Relaxed structures: amorphous Al47Si28B25 oxynitride with 19% N

A learned potential made each cell by melting and quenching, and DFT then relaxed it at 0 K.

A cell of the glass, with its volume free (Al19B10N11O49Si11), relaxed in r2SCAN+rVV10:
100
Lattice="10.7546 0 0 0 10.7546 0 0 0 10.7546" pbc="T T T"
Si 4.525 4.045 0.002
Al 9.379 4.525 0.017
O 5.495 1.701 0.067
Al 6.422 6.021 0.082
O 7.993 0.484 0.232
B 7.569 9.984 0.193
O 6.307 9.598 0.529
Al 6.947 2.506 0.6
O 6.075 4.197 0.551
N 8.274 5.983 0.634
Al 9.374 7.676 0.702
O 10.529 1.118 0.977
O 5.201 7.245 1.008
O 3.455 3.968 1.179
O 10.408 4.216 1.403
B 0.913 1.426 1.529
Al 3.414 6.946 1.501
O 10.488 8.927 1.494
Al 1.553 9.495 1.453
O 2.033 0.599 1.74
Al 8.864 0.984 1.66
O 2.768 8.451 1.963
N 7.824 2.341 2.119
B 8.21 6.001 2.143
O 1.126 2.569 2.348
B 0.027 3.562 2.49
O 8.624 7.32 2.536
B 3.548 4.3 2.572
B 10.163 9.709 2.59
N 3.459 5.686 2.902
N 9.018 10.417 2.901
O 7.813 5.07 2.999
Al 2.661 1.777 3.054
O 0.711 9.853 3.215
N 3.703 3.146 3.444
Al 7.827 3.384 3.515
O 10.269 3.571 3.735
Al 8.243 7.986 4.19
O 4.642 7.583 4.394
Si 3.707 6.251 4.541
O 6.851 9.016 4.473
O 2.41 0.742 4.559
Si 1.06 10.518 4.633
Al 8.846 0.173 4.659
O 6.37 3.205 4.788
N 8.404 2.111 4.937
O 10.635 0.811 4.984
Al 4.615 3.439 4.973
O 9.506 9 4.986
Al 10.151 2.574 5.197
O 8.125 6.644 5.272
Si 5.47 8.684 5.267
O 4.449 5.084 5.431
O 2.427 6.634 5.467
O 4.637 10.063 5.486
B 7.156 2.351 5.567
O 1.531 9.386 5.659
Al 3.446 0.334 6.088
O 4.269 2.014 6.18
O 8.427 10.677 6.408
O 0.098 3.19 6.595
O 5.728 8.073 6.747
Al 9.348 9.188 6.696
N 6.658 1.78 6.807
Si 8.3 6.296 6.806
O 9.667 5.498 7.033
B 5.292 1.686 7.108
Al 2.276 6.414 7.166
Si 1.331 9.313 7.291
O 6.99 5.677 7.517
O 8.583 7.853 7.585
O 10.63 9.87 7.616
O 2.565 10.425 7.628
Si 7.782 0.756 7.668
Si 10.732 4.399 7.667
O 1.411 5.092 7.824
Al 5.626 6.754 7.833
O 3.852 6.378 8.128
N 1.601 7.884 8.097
O 4.87 1.058 8.242
O 8.831 1.765 8.363
O 7.288 10.251 8.54
Al 7.634 8.575 8.904
N 10.027 3.888 9.127
B 9.037 2.866 9.158
Al 2.888 10.063 9.432
O 4.048 3.224 9.451
B 3.606 6.236 9.515
N 6.326 7.44 9.484
Si 4.368 1.644 9.693
Si 1.339 7.642 9.796
O 4.232 9.087 9.79
O 4.699 5.518 10.046
O 3.049 0.869 10.086
O 8.19 3.138 10.246
O 10.662 7.129 10.348
N 2.652 6.698 10.417
O 1.567 9.263 10.355
O 8.434 8.908 10.499
Si 5.42 8.427 10.595

A cell of the glass, with its volume free (Al18B10N12O48Si12), relaxed in r2SCAN+rVV10:
100
Lattice="10.579 0 0 0 10.579 0 0 0 10.579" pbc="T T T"
Al 4.182 5.681 0.137
O 6.395 3.115 0.266
N 9.569 3.174 0.294
O 3.699 3.924 0.322
N 0.685 10.329 0.397
Al 7.944 3.979 0.583
Al 8.164 7.275 0.654
O 9.351 8.487 0.947
Al 4.876 2.96 1.218
B 10.548 3.692 1.171
Si 5.769 7.92 1.215
N 1.253 2.956 1.272
Si 4.032 10.41 1.258
O 4.682 6.782 1.431
O 5.352 9.483 1.356
O 4.326 1.363 1.539
O 2.889 9.704 2.076
N 10.235 4.734 2.158
O 7.176 7.673 2.165
Al 1.254 10.156 2.236
N 7.59 4.181 2.417
B 1.515 2.557 2.62
O 5.16 3.913 2.609
O 8.731 10.331 2.847
O 1.356 1.212 2.992
B 6.335 4.387 3.069
Si 9.012 3.882 3.187
Al 8.212 8.701 3.171
N 9.55 2.337 3.499
Si 0.536 4.908 3.557
O 0.958 9.124 3.747
Si 8.761 0.96 3.899
N 1.558 3.424 3.868
O 9.518 7.873 3.966
O 1.586 5.913 4.239
O 6.363 5.06 4.284
O 7.219 1.083 4.539
O 9.743 4.719 4.546
B 10.545 8.452 4.545
O 7.121 8.928 4.587
Al 0.717 1.74 4.715
O 4.727 0.174 5.062
Si 2.285 4.603 5.071
O 3.832 4.827 5.054
O 9.804 0.479 5.164
Al 1.918 9.351 5.284
O 1.975 0.495 5.405
Si 5.363 4.623 5.484
Al 6.293 10.288 5.549
O 5.54 3.004 5.643
Si 6.888 2.173 5.828
B 7.372 8.216 5.768
O 8.168 3.044 5.884
O 7.917 7.011 5.869
O 0.369 8.561 5.912
Al 3.574 0.864 6.145
O 3.117 8.48 6.128
Al 9.671 3.901 6.231
O 1.381 4.385 6.373
B 9.846 1.108 6.505
N 0.099 2.293 6.486
N 5.824 5.572 6.812
O 6.946 8.999 6.809
O 6.644 0.962 6.886
O 3.143 2.286 6.982
Si 7.521 5.933 7.047
O 8.82 5.032 7.247
B 3.959 8.745 7.164
O 9.198 0.498 7.47
B 4.719 6.365 7.484
O 4.059 10.178 7.5
Al 1.612 2.864 7.552
O 3.526 5.697 7.593
N 4.789 7.803 7.826
Al 0.486 8.343 7.818
O 1.068 6.748 7.989
O 7.355 6.8 8.424
O 1.56 9.635 8.397
Al 7.797 0.677 8.492
Al 6.417 8.409 8.53
Si 2.22 5.827 8.581
Al 4.827 0.297 8.918
O 7.434 2.34 8.924
O 1.749 4.223 8.87
O 9.775 8.639 8.983
O 6.435 10.151 9.049
N 1.448 1.716 9.311
O 5.063 1.949 9.326
Si 1.827 0.062 9.616
B 6.286 2.483 9.597
O 5.603 5.528 9.684
B 6.734 6.306 9.738
O 8.998 0.357 10.027
O 2.736 6.323 10.023
O 3.482 10.418 10.159
Al 2.198 3.204 10.279
N 6.608 7.742 10.319
Si 9.818 9.513 10.341
Al 10.372 1.595 10.413
O 7.917 5.671 10.549

A cell of the glass, with its volume free (Al19B10N11O49Si11), relaxed in r2SCAN+rVV10:
100
Lattice="10.7038 0 0 0 10.7038 0 0 0 10.7038" pbc="T T T"
O 1.011 1.517 0.118
O 2.577 7.946 0.117
N 3.909 2.413 0.229
N 7.665 0.983 0.269
O 3.745 10.32 0.359
O 5.218 8.266 0.593
O 9.027 6.328 0.679
Si 1.098 8.045 0.77
Si 5.803 6.809 0.925
Al 2.322 2.28 1.022
Al 4.469 0.945 1.159
O 4.579 5.87 1.406
B 7.157 0.517 1.571
O 1.014 9.374 1.745
O 0.828 6.848 1.819
O 5.911 0.838 2.043
O 1.759 3.538 2.017
Al 8.39 6.049 2.222
O 6.827 6.953 2.291
O 7.949 10.413 2.327
O 3.02 1.183 2.435
Al 3.723 6.466 2.741
O 3.324 8.205 2.761
O 7.913 4.529 2.872
Al 1.703 9.058 3.298
Si 1.936 4.161 3.439
O 2.342 5.728 3.445
Al 0.573 6.437 3.468
B 4.149 9.034 3.499
O 9.467 6.739 3.62
O 5.433 8.921 3.761
O 0.37 4.589 3.869
Al 8.296 10.063 3.948
Al 6.33 7.41 4.026
Si 3.014 0.967 4.069
O 4.765 6.404 4.134
O 10.066 10.245 4.117
B 7.777 4.175 4.171
N 3.217 9.921 4.301
O 9.97 2.21 4.372
O 7.939 8.319 4.381
O 1.124 7.855 4.488
O 2.838 3.478 4.554
O 1.505 1.003 4.71
B 8.879 7.353 4.735
O 6.744 3.56 4.766
Si 10.597 0.811 4.976
N 4.278 1.675 4.955
Si 10.183 3.688 4.977
O 8.838 4.524 5.054
O 7.412 0.244 5.247
B 3.984 3.033 5.291
O 6.692 6.353 5.527
B 3.752 9.477 5.647
Al 5.691 0.716 5.669
Al 5.074 5.645 5.674
O 9.099 7.013 6.038
O 0.493 3.681 6.201
N 4.631 3.937 6.25
Al 1.657 7.742 6.221
O 3.324 8.31 6.222
O 4.825 9.98 6.275
Al 6.603 3.404 6.537
N 10.017 0.609 6.555
Al 8.091 1.021 6.807
O 6.326 1.711 6.944
O 8.512 2.752 6.928
N 0.878 6.344 7.006
Al 7.59 6.543 7.15
O 0.744 8.945 7.216
O 4.537 6.314 7.281
Si 0.801 4.72 7.444
Al 10.17 7.404 7.493
Al 4.915 8.132 7.562
N 6.772 8.173 7.567
O 9.14 8.967 7.61
Si 10.371 10.127 7.643
Al 3.825 4.682 7.832
B 7.707 9.164 7.801
N 7.306 4.743 7.861
O 2.19 4.258 8.08
Si 8.722 3.701 8.244
O 7.648 10.535 8.217
O 10.18 4.383 8.369
O 9.017 6.755 8.682
O 4.12 8.76 8.915
N 10.294 0.006 9.278
O 4.627 4.298 9.335
Al 6.376 4.745 9.497
O 8.536 2.751 9.554
Al 8.443 10.441 9.928
B 0.344 0.784 10.053
Si 9.167 7.411 10.21
O 0.045 7.921 10.23
B 4.891 3.159 10.308
O 8.292 8.761 10.33
B 7.443 2.276 10.372
N 6.335 3.155 10.393
O 6.571 6.205 10.373
Si 3.907 8.845 10.492

A cell of the glass, with its volume free (Al20B10N12O49Si11), relaxed in r2SCAN+rVV10:
102
Lattice="10.9 0 0 0 10.9 0 0 0 10.9" pbc="T T T"
O 0.806 7.135 0.028
O 3.604 8.317 0.036
B 9.524 10.823 0.019
N 3.414 5.225 0.12
Al 2.49 6.792 0.145
O 9.979 9.56 0.162
Si 2.611 1.458 0.288
O 5.681 0.654 0.355
O 7.126 5.246 0.869
O 9.042 7.025 0.855
O 3.228 0.112 0.99
N 9.004 0.867 0.96
B 9.774 4.098 1.028
O 6.162 7.585 1.155
O 2.682 2.697 1.276
Si 6.167 4.014 1.289
Si 7.476 6.723 1.448
O 7.119 2.768 1.525
Al 4.541 8.095 1.49
Si 4.726 0.204 1.583
Al 3.386 4.219 1.628
O 3.024 7.181 2.001
N 9.87 4.621 2.245
Al 8.045 1.503 2.321
O 4.992 4.319 2.34
O 5.066 9.609 2.326
Al 9.815 6.494 2.484
O 4.673 1.279 2.793
O 2.195 4.94 2.829
N 8.066 6.767 3.022
O 0.479 6.976 3.084
O 6.995 0.464 3.247
Si 2.052 6.64 3.233
O 0.315 2.97 3.74
O 8.538 2.62 3.761
Si 9.772 3.736 3.758
Al 6.2 9.485 3.91
Si 1.682 3.799 4.01
Si 5.678 1.066 4.051
O 2.914 2.826 4.218
O 5.746 7.494 4.319
Si 7.15 6.484 4.379
O 2.843 7.171 4.518
O 7.808 9.211 4.539
O 6.596 5 4.58
O 5.815 2.52 4.825
N 5.342 10.681 5.046
Al 7.511 3.604 5.11
N 9.23 4.65 5.054
O 1.329 4.918 5.086
Al 4.227 3.291 5.227
Al 4.359 6.713 5.214
O 4.179 4.993 5.495
B 9.211 5.868 5.792
N 8.158 6.866 5.764
Si 7.958 8.581 6.006
Al 0.69 4.929 6.655
O 10.293 6.184 6.663
Al 5.953 10.562 6.726
O 7.46 3.225 6.84
O 9.329 9.191 6.778
O 10.353 1.193 6.9
O 3.604 3.111 6.908
O 4.562 6.809 6.985
N 6.646 8.916 6.991
B 0.462 2.034 7.245
O 0.383 3.364 7.208
Al 3.842 4.983 7.289
O 7.494 0.607 7.364
Al 10.301 7.81 7.506
O 4.248 0.012 7.558
O 2.096 5.589 7.594
N 1.204 7.893 7.697
Al 9.351 10.879 7.685
Si 7.039 2.133 7.901
Al 5.718 7.722 7.915
O 1.605 1.444 7.956
Al 3.496 1.751 8.027
B 2.082 6.883 8.106
O 5.447 1.953 8.26
B 1.398 9.172 8.278
O 0.296 9.964 8.304
B 3.832 9.917 8.359
O 4.579 4.762 8.831
O 4.706 8.894 8.854
O 6.846 6.838 8.975
B 8.087 7.133 9.014
N 9.356 7.479 9.044
N 2.6 9.6 8.962
O 2.972 7.128 9.14
Al 0.57 0.556 9.22
N 9.608 0.603 9.474
O 7.386 2.343 9.509
B 3.423 8.45 9.56
O 3.607 1.763 9.842
Al 5.508 1.97 10.092
B 4.33 4.661 10.137
Al 8.854 2 10.438
O 1.149 1.118 10.701
Al 10.182 7.896 10.678
O 5.303 3.635 10.775
O 9.656 3.577 10.782

A cell of the glass, with its volume free (Al19B10N11O49Si11), relaxed in r2SCAN+rVV10:
100
Lattice="10.7367 0 0 0 10.7367 0 0 0 10.7367" pbc="T T T"
Al 3.637 7.452 0.015
Al 2.678 10.342 0.054
O 9.205 4.521 0.184
Si 9.385 6.136 0.165
Si 6.193 1.538 0.414
O 6.368 4.491 0.651
Al 1.358 5.318 0.779
N 6.306 9.304 0.858
O 4.967 6.652 0.951
O 7.452 0.712 1.264
O 2.447 6.826 1.274
Al 9.32 0.51 1.366
B 7.346 10.044 1.37
O 5.146 2.013 1.546
O 8.851 6.813 1.493
N 2.605 0.364 1.733
Al 5.258 5.038 1.752
Al 5.498 8.076 1.895
O 8.531 9.612 1.979
O 3.748 4.313 2.25
O 1.331 9.072 2.303
O 10.271 1.411 2.39
O 1.119 4.765 2.391
Al 3.707 1.587 2.499
Si 2.489 7.908 2.547
O 3.985 8.478 2.619
B 1.799 10.365 2.585
Al 8.466 7.914 2.714
Si 2.402 4.184 3.143
O 6.691 7.739 3.127
O 2.229 2.549 3.331
O 6.113 5.046 3.415
Al 0.656 1.628 3.647
O 9.941 8.004 3.744
O 1.271 10.667 3.889
O 4.353 0.981 3.982
N 1.968 7.575 4.075
O 8.185 3.462 4.285
B 9.739 6.705 4.349
O 8.398 6.457 4.361
Al 0.679 8.895 4.362
Si 6.669 3.958 4.515
Al 6.661 6.577 4.523
O 2.667 4.895 4.597
O 10.727 5.916 4.744
B 5.087 1.335 4.993
O 10.523 2.234 4.986
O 5.836 2.631 4.996
Si 2.681 6.468 5.032
O 4.324 6.81 5.152
Si 9.185 2.92 5.494
B 4.808 7.985 5.685
O 6.512 5.053 5.772
O 6.206 7.921 5.768
O 0.123 9.02 5.999
O 4.026 8.986 6.148
N 5.38 0.677 6.22
O 9.721 4.194 6.434
Al 0.131 5.539 6.433
O 2.022 6.604 6.509
Al 6.532 1.94 6.765
N 8.253 2.24 6.757
O 9.86 6.723 7.15
Si 4.624 10.203 7.115
Si 10.036 8.332 7.2
O 8.54 8.932 7.345
Al 6.941 8.366 7.404
Al 6.228 4.926 7.524
N 2.592 2.592 7.74
O 5.54 3.155 7.658
O 1.287 4.663 7.685
O 3.348 0.157 7.92
Al 9.111 3.392 7.938
B 1.24 3.272 7.962
O 4.139 5.055 7.981
Al 2.562 5.895 7.98
O 6.755 6.654 8.016
O 5.733 9.45 8.004
Si 4.035 3.408 8.255
B 2.722 1.252 8.414
N 0.044 2.695 8.461
O 0.219 8.498 8.538
N 7.761 4.602 8.602
B 7.812 6.05 8.777
O 2.516 6.986 9.352
Al 0.3 1.447 9.707
O 8.449 6.787 9.687
N 2.202 1.294 9.821
O 3.977 3.072 9.849
Si 0.949 7.827 9.79
O 7.146 2.339 10.143
B 2.653 2.755 10.248
O 5.417 0.423 10.256
Al 7.622 3.978 10.419
O 9.905 0.524 10.505
N 0.274 6.453 10.53
N 4.074 9.17 10.481
O 1.458 9.116 10.557
O 1.873 3.734 10.727
B 5.281 9.844 10.711

A cell of the glass, with its volume free (Al18B10N12O48Si12), relaxed in r2SCAN+rVV10:
100
Lattice="10.5243 0 0 0 10.5243 0 0 0 10.5243" pbc="T T T"
O 0.598 4.881 0.15
O 8.997 2.254 0.297
O 6.502 2.026 0.384
Al 7.406 5.555 0.493
Al 1.456 9.565 0.476
Al 9.909 0.685 0.606
Si 5.954 7.971 0.625
O 1.19 0.798 0.817
O 3.97 0.804 0.849
Al 2.171 4.434 0.929
Al 2.625 1.886 0.996
O 3.041 5.935 1.028
O 10.233 7.262 1.035
O 6.272 4.571 1.303
N 7.484 7.811 1.317
Al 9.221 8.673 1.33
N 8.935 4.789 1.433
Si 10.327 5.734 1.362
O 2.483 8.674 1.652
O 4.865 7.677 1.785
Al 6.159 2.967 1.867
Si 3.334 7.212 1.927
O 8.963 10.496 1.959
N 1.921 3.091 2.141
O 0.813 5.489 2.605
O 7.646 2.309 2.763
Al 8.79 3.659 2.902
O 4.859 2.681 2.979
B 1.062 2.541 3.072
Si 7.315 8.036 3.065
B 2.147 8.705 3.239
O 0.732 8.929 3.171
Al 7.859 0.576 3.258
O 8.981 8.16 3.271
N 6.691 9.59 3.445
N 2.692 7.229 3.507
O 10.366 3.065 3.556
O 1.3 1.291 3.658
O 6.823 6.753 3.848
Si 1.482 6.116 3.932
N 2.764 9.785 4.061
B 4.937 3.411 4.151
B 2.196 0.569 4.306
Si 10.242 8.374 4.298
O 6.056 4.133 4.442
O 8.698 4.494 4.494
Al 7.165 5.353 4.815
B 6.338 9.569 4.839
N 0.336 6.958 4.904
O 8.304 0.718 4.962
O 3.915 3.431 5.039
N 1.499 4.84 5.147
Al 10.217 3.916 5.251
O 5.248 10.269 5.333
Si 3.686 10.096 5.445
O 2.822 1.029 5.532
O 9.952 9.334 5.544
Al 2.436 3.325 5.787
N 7.211 8.927 5.834
Si 8.543 10.036 6.014
O 0.608 2.67 6.216
Si 0.805 6.004 6.258
O 7.52 6.1 6.399
O 5.178 7.313 6.589
O 10.02 5.183 6.838
Si 6.763 7.581 6.8
O 3.304 9.293 6.846
N 1.854 6.844 7.295
Al 3.633 7.518 7.349
O 2.411 3.491 7.612
N 8.798 10.33 7.67
O 6.607 0.894 7.841
Si 0.991 2.571 7.837
Al 8.691 6.157 7.903
B 0.905 7.728 7.858
O 5.01 2.624 8.112
O 1.036 9.087 8.055
Al 2.442 10.215 8.144
O 1.543 1.131 8.232
B 5.383 1.371 8.209
O 10.084 7.416 8.166
O 7.57 7.613 8.219
B 7.749 0.403 8.4
O 4.405 0.426 8.678
Al 9.817 9.192 8.675
O 10.406 3.119 8.807
Al 3.785 3.626 8.797
O 4.547 5.143 8.895
O 4.066 7.456 9.036
O 8.426 5.172 9.424
B 4.792 6.359 9.361
O 7.936 0.522 9.777
O 2.798 9.63 9.811
Al 9.599 3.94 10.141
O 5.947 6.618 10.176
Si 4.279 10.31 10.204
O 2.956 3.236 10.318
O 5.551 9.363 10.441
N 10.19 9.512 10.427
B 7.697 1.666 10.519
